Relaxed surfaces of Sr3Ti4O11 (Cccm)

Miller indices refer to the conventional cell with roughly a = 55.3 Å, b = 5.5 Å, c = 5.6 Å. A slab's termination, or an adsorbate's site, needn't be the most stable one. Unless it was free, the lattice is the bulk crystal's, which may come from another functional.

A (100) slab (44 O, 12 Sr and 16 Ti atoms), relaxed in r2SCAN+U with the first 44 atoms held:
72
Lattice="5.5413 0 0 0 5.5727 0 0 0 41.3668" pbc="T T F"
O 1.56 0 13.704
Sr 4.163 0 13.703
Sr 1.378 2.786 13.703
O 3.981 2.786 13.704
O 0 1.393 15.533
O 0 4.18 15.533
Ti 1.387 0 15.65
Ti 4.154 2.786 15.65
O 2.771 1.393 15.768
O 2.771 4.18 15.768
O 1.226 0 17.596
Sr 4.153 0 17.596
Sr 1.388 2.786 17.596
O 4.315 2.786 17.596
O 2.771 1.393 19.43
O 2.771 4.18 19.43
Ti 1.385 0 19.542
Ti 4.156 2.786 19.542
O 0 1.393 19.654
O 0 4.18 19.654
O 1.544 0 21.488
Sr 4.159 0 21.488
Sr 1.382 2.786 21.488
O 3.997 2.786 21.488
O 0 1.393 23.316
O 0 4.18 23.316
Ti 1.383 0 23.434
Ti 4.158 2.786 23.434
O 2.771 1.393 23.551
O 2.771 4.18 23.551
O 1.21 0 25.38
Sr 4.149 0 25.381
Sr 1.392 2.786 25.381
O 4.331 2.786 25.38
O 2.771 1.393 27.186
O 2.771 4.18 27.186
Ti 1.384 0 27.321
Ti 4.158 2.786 27.321
O 0 1.393 27.461
O 0 4.18 27.461
O 1.613 0 29.269
Sr 4.12 0 29.284
Sr 1.421 2.786 29.284
O 3.929 2.786 29.269
O 0 1.393 7.83
O 0 4.18 7.83
Ti 1.361 0 7.976
O 2.771 1.393 7.962
Ti 4.18 2.786 7.976
O 2.771 4.18 7.962
Sr 4.142 0 9.682
Sr 1.399 2.786 9.682
O 1.256 0 9.809
O 4.285 2.786 9.809
O 2.771 1.393 11.655
O 2.771 4.18 11.655
Ti 1.393 0 11.782
Ti 4.148 2.786 11.782
O 0 1.393 11.881
O 0 4.18 11.881
O 0 1.393 30.943
O 0 4.18 30.943
Ti 1.25 0 31.19
Ti 4.292 2.786 31.19
O 2.771 1.393 31.428
O 2.771 4.18 31.428
O 1.409 0 33.084
O 4.133 2.786 33.084
Ti 2.771 1.393 33.381
Ti 2.771 4.18 33.381
O 3.675 0 34.152
O 1.866 2.786 34.152

A (111) slab (132 O, 36 Sr and 48 Ti atoms), relaxed in r2SCAN+U:
216
Lattice="7.8588 0 0 1.9536 27.7656 0 0 0 27.1426" pbc="T T F"
O 3.005 13.981 7.742
O 2.999 17.502 7.985
O 6.939 17.787 7.977
O 3.146 0.18 8.119
Sr 1.215 15.584 8.064
Sr 4.804 15.577 8.065
O 6.925 21.289 8.244
Sr 5.013 19.472 8.325
Sr 8.902 19.469 8.305
O 2.984 21.504 8.269
Sr 5.099 23.397 8.431
O 6.752 25.456 8.442
Sr 8.946 23.435 8.514
O 3.099 24.805 8.518
O 5.03 1.736 8.636
O 0.984 1.959 8.606
Ti 6.728 27.338 8.589
O 8.696 27.663 8.593
Ti 2.795 1.908 8.847
O 3.08 3.794 8.765
Ti 6.894 1.963 8.865
O 6.868 3.789 9.104
O 1.048 5.664 9.142
O 6.961 7.676 9.108
Ti 2.904 5.648 9.209
O 4.996 5.756 9.164
Ti 6.84 5.788 9.258
O 2.97 7.634 9.317
O 6.95 15.417 9.323
O 4.945 9.58 9.444
O 3.001 11.494 9.427
Ti 3.003 13.318 9.413
Ti 3.068 9.506 9.51
O 0.997 9.621 9.462
Ti 6.99 9.501 9.562
O 0.987 13.57 9.621
O 5.01 13.601 9.631
O 6.905 11.563 9.754
Ti 6.933 13.395 9.841
Ti 6.935 17.337 9.772
O 2.978 15.511 9.924
Ti 3.017 17.397 9.878
O 4.985 17.352 9.919
O 8.881 17.448 9.932
O 3.086 19.363 10.014
Ti 3.029 21.32 10.109
Ti 6.968 21.279 10.121
O 7.102 23.261 10.141
O 6.851 19.329 10.226
O 8.887 21.159 10.207
O 4.97 21.413 10.203
Ti 3.113 25.087 10.25
O 8.868 25.315 10.347
O 6.92 27.076 10.428
Ti 8.928 27.259 10.42
O 4.98 24.837 10.51
O 2.808 23.178 10.557
Ti 6.83 25.12 10.558
O 2.934 26.997 10.613
O 6.955 1.539 10.651
O 2.924 1.881 10.699
Sr 4.91 3.614 10.775
Sr 0.977 3.625 10.877
O 2.984 5.405 11.013
O 6.928 5.754 11.075
Sr 1.054 7.49 11.163
Sr 4.934 7.487 11.171
O 6.918 9.23 11.344
O 3.002 9.511 11.337
Sr 1.123 11.377 11.412
Sr 4.902 11.372 11.435
O 2.992 13.245 11.625
O 6.934 13.623 11.64
Sr 4.869 15.244 11.747
Sr 1.154 15.245 11.75
O 6.926 16.95 11.859
O 2.999 17.386 11.929
Sr 4.984 19.187 12.032
Sr 8.922 19.186 12.01
O 3.009 21.002 12.211
O 6.923 21.334 12.202
Sr 8.954 23.092 12.338
Sr 4.924 23.099 12.382
O 6.988 24.772 12.433
O 8.921 27.425 12.387
O 2.92 25.155 12.519
Ti 3.07 1.551 12.604
O 4.951 1.762 12.649
Ti 2.933 27.079 12.594
O 0.999 1.359 12.732
O 7.063 3.458 12.669
O 4.862 27.369 12.655
Ti 6.839 1.564 12.826
O 2.843 3.433 12.966
O 4.964 5.281 12.984
O 1.027 5.51 13.001
O 3.095 7.343 12.997
Ti 2.961 5.404 13.082
Ti 6.891 5.407 13.106
O 7.009 11.277 13.183
O 1.035 9.203 13.297
O 4.967 9.38 13.31
O 6.832 7.334 13.39
Ti 2.976 9.263 13.361
Ti 6.903 9.334 13.416
O 2.925 11.209 13.524
O 4.984 13.111 13.554
Ti 2.997 13.188 13.571
Ti 6.926 13.188 13.571
O 1.01 13.265 13.589
O 3.069 15.167 13.619
Ti 6.949 17.042 13.726
O 8.885 16.996 13.833
Ti 3.018 17.113 13.781
O 4.959 17.172 13.846
O 7.021 19.042 13.753
O 6.844 15.098 13.96
Ti 6.962 20.968 14.037
O 2.899 19.033 14.145
O 4.967 20.865 14.142
Ti 3.033 20.971 14.061
O 8.889 21.094 14.159
O 3.151 22.942 14.177
Ti 7.014 24.812 14.317
O 4.995 25.017 14.41
O 6.79 22.918 14.474
O 8.902 24.613 14.493
Ti 2.923 24.825 14.538
O 3.085 26.772 14.488
Ti 5.014 27.062 14.548
O 3.074 1.221 14.624
O 6.865 1.603 14.709
Sr 1.07 3.277 14.761
Sr 4.898 3.284 14.804
O 6.885 26.716 14.755
O 6.93 5.041 14.941
O 2.985 5.373 14.932
Sr 1.01 7.189 15.111
Sr 4.931 7.19 15.132
O 2.995 8.989 15.214
O 6.927 9.425 15.284
Sr 1.125 11.132 15.395
Sr 4.84 11.13 15.392
O 6.919 12.752 15.503
O 3.002 13.131 15.518
Sr 1.092 15.004 15.708
Sr 4.871 14.999 15.731
O 2.992 16.864 15.806
O 6.935 17.146 15.799
Sr 4.94 18.885 15.979
Sr 8.918 18.889 15.971
O 6.925 20.621 16.067
O 3.01 20.97 16.13
Sr 5.017 22.75 16.266
Sr 8.943 22.761 16.367
O 3.07 24.494 16.444
O 6.898 24.836 16.491
O 5.014 27.144 16.529
Ti 7.023 1.255 16.585
O 1.014 1.539 16.633
O 3.186 3.197 16.585
Ti 6.878 26.882 16.722
O 8.886 27.065 16.715
O 4.985 1.061 16.796
Ti 2.881 1.289 16.892
O 1.023 4.962 16.94
O 4.965 5.217 16.936
O 7.002 7.047 16.917
O 6.751 3.114 17.001
Ti 2.965 5.056 17.034
Ti 6.885 5.097 17.022
O 2.908 7.012 17.129
O 4.972 8.928 17.211
O 1.009 9.023 17.224
O 3.015 10.864 17.219
Ti 2.977 8.979 17.265
Ti 6.92 12.98 17.302
Ti 6.917 9.038 17.37
O 6.948 14.813 17.388
O 0.984 12.774 17.511
O 5.007 12.806 17.521
Ti 2.926 16.87 17.632
Ti 6.862 16.874 17.581
Ti 2.991 13.058 17.73
O 2.993 14.881 17.715
O 4.997 16.755 17.681
O 8.908 16.795 17.698
O 6.903 10.959 17.819
O 3.023 18.741 17.825
Ti 7.012 20.588 17.885
Ti 3.09 20.728 17.934
O 6.891 18.7 18.035
O 8.857 20.62 17.979
O 4.946 20.711 18.001
O 6.984 22.587 18.039
Ti 6.959 24.412 18.278
Ti 3.199 24.467 18.295
O 2.914 22.582 18.378
O 5.01 24.416 18.537
O 8.823 24.639 18.507
O 7.11 26.478 18.55
O 2.895 1.57 18.625
Sr 4.907 2.94 18.628
Ti 9.079 26.803 18.554
O 7.1 0.919 18.7
Sr 0.895 2.978 18.711
Sr 0.981 6.904 18.818
Sr 4.951 6.906 18.838
O 3.01 4.871 18.874
O 6.928 5.087 18.898
O 2.847 26.196 19.023
Sr 1.19 10.798 19.078
Sr 4.779 10.792 19.078
O 6.914 8.588 19.166
O 2.995 8.873 19.158
O 2.989 12.394 19.4

A (311) slab (132 O, 36 Sr and 48 Ti atoms), relaxed in r2SCAN+U:
216
Lattice="7.8588 0 0 -1.998 28.3162 0 0 0 26.8832" pbc="T T F"
O 6.896 3.23 7.579
O 1.133 4.884 7.654
O -1.437 23.116 7.743
O 4.73 4.84 7.82
O 2.99 13.397 7.801
Ti 7.086 4.921 7.944
O 1.098 24.407 7.915
O 4.28 25.123 7.912
Ti 2.972 5.155 8.133
O 6.866 6.949 8.166
Ti -0.743 24.617 8.158
Sr 1.185 14.913 8.346
Sr 4.807 14.911 8.342
O -1.307 26.493 8.412
O 2.992 16.782 8.568
O -0.945 17.07 8.613
Ti 2.648 25.194 8.623
O 2.798 26.996 8.63
Ti 4.654 27.075 8.589
O 2.964 6.857 8.671
O 1.011 8.782 8.806
O 6.842 0.544 8.907
Ti 7.014 8.633 8.878
O 4.907 8.786 8.853
O 3.028 1.152 9.026
Ti 3.066 8.811 8.956
Sr 0.898 2.437 9.099
Sr 5.089 2.612 9.145
O 2.969 10.695 9.061
Sr 1.025 18.665 9.147
Sr 4.983 18.675 9.16
O 6.907 10.692 9.378
Ti 2.995 12.515 9.359
O -0.959 20.348 9.414
O 3.025 20.648 9.424
O 0.985 12.691 9.609
O 4.994 12.711 9.597
O -0.924 14.533 9.57
O 2.832 4.254 9.707
Sr 5.046 22.514 9.666
O 7.039 4.736 9.789
Ti 6.922 12.476 9.768
Sr 1.032 22.429 9.847
O -0.885 24.471 9.997
O 2.917 24.084 10.095
Sr 5.074 6.437 10.23
O 2.969 14.522 10.2
Ti -0.941 16.371 10.328
Sr 1.04 6.456 10.351
Ti 2.998 16.4 10.428
Ti -1.003 26.511 10.394
O 4.91 26.765 10.4
O 4.967 16.339 10.472
O 1.012 16.434 10.47
O 0.91 26.705 10.547
Ti 3.064 0.449 10.601
O 6.95 8.155 10.635
O 1.031 0.087 10.732
O 2.967 8.562 10.746
O 3.072 18.31 10.845
Ti 6.793 0.39 10.961
O 4.972 0.582 10.971
Sr 1.09 10.281 11.048
O 7.149 2.226 11.054
Sr 4.943 10.263 11.074
O -1.008 18.21 11.116
Ti -0.923 20.169 11.237
Ti 3.013 20.213 11.222
O 1.031 20.07 11.268
O 4.961 20.245 11.402
O 2.823 2.122 11.515
O 4.963 3.977 11.532
O 3.005 12.019 11.52
O -0.795 22.123 11.517
O 6.911 12.403 11.589
Ti 3.027 4.047 11.744
Ti 6.97 4.093 11.783
O 1.022 4.224 11.833
O 3.105 6.035 11.923
Sr 1.136 14.005 11.947
Sr 4.859 14.01 11.943
O 2.839 22.04 11.861
O 4.978 23.727 11.959
Ti 3.153 23.937 12.04
O 0.975 24.107 12.113
Ti -0.947 23.879 12.25
O -0.91 25.841 12.195
O 6.824 5.964 12.326
O -0.919 15.652 12.323
Ti 1.03 26.147 12.396
O 2.962 16.113 12.457
O 2.911 25.807 12.508
O 1.031 7.806 12.598
Ti 3.038 7.866 12.643
O 4.971 7.987 12.579
Ti 6.945 7.934 12.709
O 7 9.88 12.77
Sr 1.022 17.868 12.805
Sr 4.926 17.859 12.815
O 6.963 0.127 12.885
O 0.944 27.985 12.885
Sr 1.063 1.772 13.205
Sr 4.869 1.76 13.237
O 2.937 9.753 13.16
O 2.914 19.607 13.275
O -0.851 19.948 13.349
O 4.989 11.638 13.436
Ti 2.997 11.704 13.442
Ti 6.926 11.704 13.442
O 1.005 11.771 13.447
O 6.845 3.461 13.535
O 3.08 3.802 13.608
Sr 1.125 21.649 13.646
O 3.056 13.656 13.724
Sr 4.931 21.637 13.679
O -0.969 23.282 13.998
O 3.052 23.74 13.998
Sr 1.068 5.55 14.068
Sr 4.972 5.541 14.078
O 6.853 13.529 14.113
Ti -0.951 15.475 14.174
Ti 2.956 15.543 14.24
O 1.023 15.422 14.305
O 4.963 15.602 14.285
O 3.032 7.296 14.426
O 1.085 25.918 14.375
Ti 2.966 25.579 14.487
O 6.912 7.757 14.56
O -0.83 17.445 14.557
Ti 4.943 27.846 14.634
O 4.906 25.884 14.688
O 3.021 27.618 14.77
Ti 0.843 27.788 14.843
Sr 1.135 9.399 14.94
Sr 4.858 9.404 14.936
O -0.982 27.999 14.924
O 3.155 1.369 15.022
O 2.889 17.374 14.96
O 4.972 19.185 15.05
Ti -0.976 19.315 15.1
Ti 2.966 19.362 15.139
O 6.942 11.006 15.294
O 6.789 1.286 15.366
O 2.989 11.39 15.363
O 1.031 19.431 15.351
O 3.171 21.287 15.369
O 1.033 3.164 15.481
Ti 6.917 3.24 15.646
O 4.963 3.339 15.615
Ti 2.981 3.196 15.662
O 7.002 5.199 15.767
Sr 1.051 13.146 15.809
Sr 4.904 13.128 15.835
O -1.155 21.183 15.829
O 1.022 22.827 15.912
Ti -0.799 23.019 15.922
O 2.922 5.099 16.038
O 3.027 14.847 16.137
O -0.956 15.254 16.249
O 4.963 23.322 16.151
Ti 2.93 22.96 16.282
O 3.086 25.02 16.336
O 4.981 6.975 16.413
O 1.026 7.07 16.411
Ti 2.996 7.009 16.456
Sr 4.954 16.953 16.532
O -0.914 24.96 16.484
Ti 4.999 25.214 16.489
Ti 6.935 7.038 16.556
O 3.025 8.886 16.683
Sr 0.92 16.972 16.654
O 1.079 27.641 16.788
O 4.881 27.254 16.886
Sr 4.962 0.98 17.036
Ti 6.931 10.933 17.115
O -1.045 18.673 17.094
Sr 0.948 0.895 17.217
O 3.162 19.155 17.176
O 6.918 8.876 17.313
O 0.999 10.698 17.286
O 5.009 10.717 17.274
O 2.969 2.761 17.459
O 6.953 3.061 17.469
Ti 2.999 10.894 17.524
O 6.945 12.717 17.505
Sr 1.011 4.734 17.723
Sr 4.969 4.744 17.736
Sr 0.905 20.797 17.738
O 3.025 12.714 17.822
Sr 5.096 20.972 17.784
Ti 2.928 14.598 17.927
O 2.965 22.257 17.857
O 1.087 14.623 18.03
Ti -1.02 14.776 18.005
O -0.848 22.864 17.976
O 4.983 14.627 18.077
O 3.03 16.552 18.212
O 6.939 6.339 18.27
O 3.002 6.627 18.315
Ti -0.658 24.65 18.294
O 1.198 24.729 18.253
Ti 1.347 26.531 18.26
Sr 1.187 8.498 18.541
Sr 4.809 8.496 18.537
O 5.303 25.232 18.471
O -0.872 16.459 18.717
Ti 4.739 27.108 18.725
Ti 3.022 18.254 18.75
Ti -1.092 18.488 18.939
O -0.284 26.602 18.971
O 2.898 27.318 18.968
O 7.431 0.293 19.14
O 3.004 10.012 19.082
O 1.264 18.569 19.063
O 4.861 18.525 19.23
O -0.902 20.179 19.304

A (511) slab (132 O, 36 Sr and 48 Ti atoms), relaxed in r2SCAN+U:
216
Lattice="7.8588 0 0 1.9093 29.3865 0 0 0 26.7302" pbc="T T F"
O 8.889 28.269 7.735
O 6.981 4.659 7.856
O 6.969 11.091 7.969
O 6.763 23.418 7.956
O 6.944 16.956 8.083
O 1.268 6.319 8.216
O 4.874 6.36 8.168
Sr 0.983 0.326 8.419
Sr 5.113 0.26 8.432
Ti 6.826 6.307 8.37
O 1.269 18.543 8.35
O 4.884 18.689 8.383
O 4.998 25.758 8.432
Ti 3.021 6.59 8.632
Ti 6.83 18.617 8.554
Sr 0.924 12.544 8.687
Sr 5.164 12.541 8.688
Ti 6.704 25.103 8.664
O 8.651 25.41 8.743
Ti 3.004 18.882 8.773
O 6.964 1.877 8.92
O 7.003 8.262 8.898
O 2.964 2.301 8.974
O 7.077 20.612 8.965
O 6.981 14.207 9.125
O 2.995 14.661 9.2
Ti 8.901 27.275 9.207
O 6.851 27.199 9.319
O 3.02 8.209 9.437
Ti 6.962 10.023 9.397
Sr 5.084 3.902 9.502
Sr 0.969 3.987 9.466
O 2.893 20.533 9.481
Ti 6.92 22.343 9.453
O 2.972 27.41 9.458
Ti 4.829 27.148 9.634
O 4.985 29.066 9.64
O 1.125 10.188 9.699
O 4.939 10.152 9.673
Sr 5.089 16.243 9.73
Sr 8.824 16.302 9.656
O 4.895 22.299 9.725
O 3.054 12.02 9.847
O 8.874 22.665 9.794
Ti 3.033 10.116 9.924
O 3.084 5.454 10.029
Ti 3.127 22.411 9.977
O 6.881 5.898 10.179
O 3.072 17.825 10.24
O 6.883 24.333 10.31
O 8.769 28.945 10.317
O 6.907 18.284 10.379
O 6.933 11.913 10.525
Ti 8.793 24.578 10.518
Ti 3.019 1.553 10.643
O 2.889 24.24 10.565
Ti 6.964 1.45 10.702
O 1.06 1.329 10.799
O 4.956 1.476 10.762
Sr 0.9 7.643 10.849
Ti 3.019 13.903 10.842
Sr 5.111 7.657 10.891
Ti 6.972 13.788 10.907
O 1.09 13.678 11.021
O 4.973 13.804 10.986
Sr 5.059 20.021 11.047
Sr 8.809 20.002 10.96
O 6.99 3.328 11.236
O 8.83 26.338 11.21
O 7.045 15.685 11.443
O 6.947 9.331 11.515
O 4.92 26.812 11.456
O 2.969 3.186 11.63
O 6.963 21.566 11.593
O 3.036 9.847 11.702
O 3.023 21.956 11.741
O 1.05 5.183 11.946
O 2.967 15.524 11.85
Sr 7.007 28.297 11.927
O 4.982 5.077 12.024
Sr 2.842 28.26 11.966
Ti 3.005 5.137 12.14
Ti 6.942 5.058 12.08
Sr 0.936 11.296 12.184
Sr 5.127 11.302 12.187
O 5.004 17.345 12.202
O 8.935 17.582 12.19
Ti 6.936 17.423 12.298
O 3.045 7.091 12.359
Ti 3.006 17.453 12.354
O 8.909 24.081 12.437
Ti 2.942 23.906 12.471
O 3.045 0.487 12.572
O 3.195 19.381 12.611
O 4.873 24.077 12.636
O 6.896 0.911 12.729
O 6.924 6.895 12.786
O 3.067 12.808 12.796
O 6.914 13.264 12.948
O 6.839 19.246 13.025
Ti 5.038 25.949 13.147
O 2.941 25.704 13.154
Sr 1.06 2.591 13.264
Sr 4.979 2.612 13.253
Ti 7.056 21.178 13.34
O 6.861 26.089 13.297
O 1.082 8.765 13.351
Ti 3.019 8.782 13.365
O 4.957 8.8 13.379
Ti 6.949 8.782 13.365
O 8.945 20.863 13.433
Ti 8.75 25.774 13.39
Sr 1.059 14.953 13.477
Sr 4.978 14.974 13.467
Ti 2.91 21.002 13.583
O 5.006 21.248 13.577
O 8.968 27.705 13.705
O 6.983 4.301 13.783
O 2.972 4.757 13.935
O 6.973 10.67 13.944
O 7.001 16.654 14.001
O 3.075 22.874 14.094
O 4.753 27.571 14.119
O 2.993 17.078 14.158
O 6.898 22.87 14.293
Ti 5.005 23.046 14.259
Ti 3.033 0.112 14.376
Ti 6.961 0.142 14.433
O 2.993 10.474 14.371
O 1.034 0.22 14.529
Sr 0.912 6.263 14.544
Sr 5.102 6.269 14.546
O 6.871 29.37 14.54
Ti 3.034 12.428 14.59
Ti 6.955 12.507 14.65
O 1.057 12.488 14.706
O 4.988 12.382 14.784
Sr 5.105 18.692 14.764
Sr 8.799 18.655 14.803
O 3.071 2.041 14.88
O 3.002 7.718 15.028
O 4.925 24.995 14.989
O 3.069 14.379 15.101
O 8.844 25.385 15.138
O 6.95 8.234 15.215
O 6.852 1.88 15.287
O 3.028 20.14 15.274
O 6.907 14.237 15.494
O 6.976 20.614 15.52
O 1.065 3.761 15.744
O 4.949 3.887 15.71
Sr 2.889 26.931 15.684
Ti 6.925 3.777 15.823
Sr 0.927 9.908 15.839
Sr 6.997 26.949 15.77
Ti 3.02 3.662 15.888
Sr 5.139 9.922 15.881
O 4.978 16.236 15.931
O 1.083 16.088 15.969
Ti 6.933 16.115 16.028
Ti 3.02 16.012 16.087
O 6.964 5.652 16.206
Ti 7.014 22.373 16.212
O 5.058 22.711 16.165
O 7.038 18.006 16.413
O 8.924 22.618 16.421
O 8.899 28.667 16.351
O 4.876 29.127 16.49
O 7.016 11.666 16.551
O 2.955 12.111 16.701
Ti 3.005 7.449 16.806
Ti 4.82 24.541 16.754
O 2.984 5.545 16.884
O 6.932 24.287 16.936
Sr 0.949 1.322 17.001
O 4.913 7.377 17.031
O 3.053 24.652 17.005
Sr 5.073 1.263 17.074
O 1.099 7.413 17.058
O 2.963 17.885 17.09
Ti 3.119 19.803 17.096
Sr 0.954 13.663 17.229
O 5.054 26.419 17.249
Ti 6.935 7.542 17.333
O 3.018 9.356 17.293
Sr 5.069 13.578 17.264
O 4.976 19.542 17.272
Ti 8.886 24.609 17.277
O 8.956 19.752 17.411
O 3.043 2.904 17.531
Ti 6.906 19.676 17.523
O 6.916 3.358 17.605
O 6.894 9.303 17.833
O 3.075 15.264 17.756
O 6.933 15.688 17.811
O 8.73 26.34 17.766
Sr 0.874 5.024 18.043
Sr 5.115 5.021 18.043
O 7.156 21.542 17.987
Ti 4.944 28.07 17.957
Ti 3.017 10.975 18.098
Ti 9.102 21.849 18.067
Ti 8.977 28.335 18.176
Sr 5.055 17.239 18.311
Sr 8.784 17.305 18.298
O 2.95 21.193 18.298
O 3.064 28.262 18.347
Ti 7.072 11.258 18.36
O 6.678 28.408 18.38
O 4.77 11.246 18.515
O 6.953 0.609 18.647
O 1.164 11.205 18.562
O 6.928 6.474 18.761
O 9.043 23.533 18.774
O 6.916 12.906 18.874
O 6.918 18.683 18.995
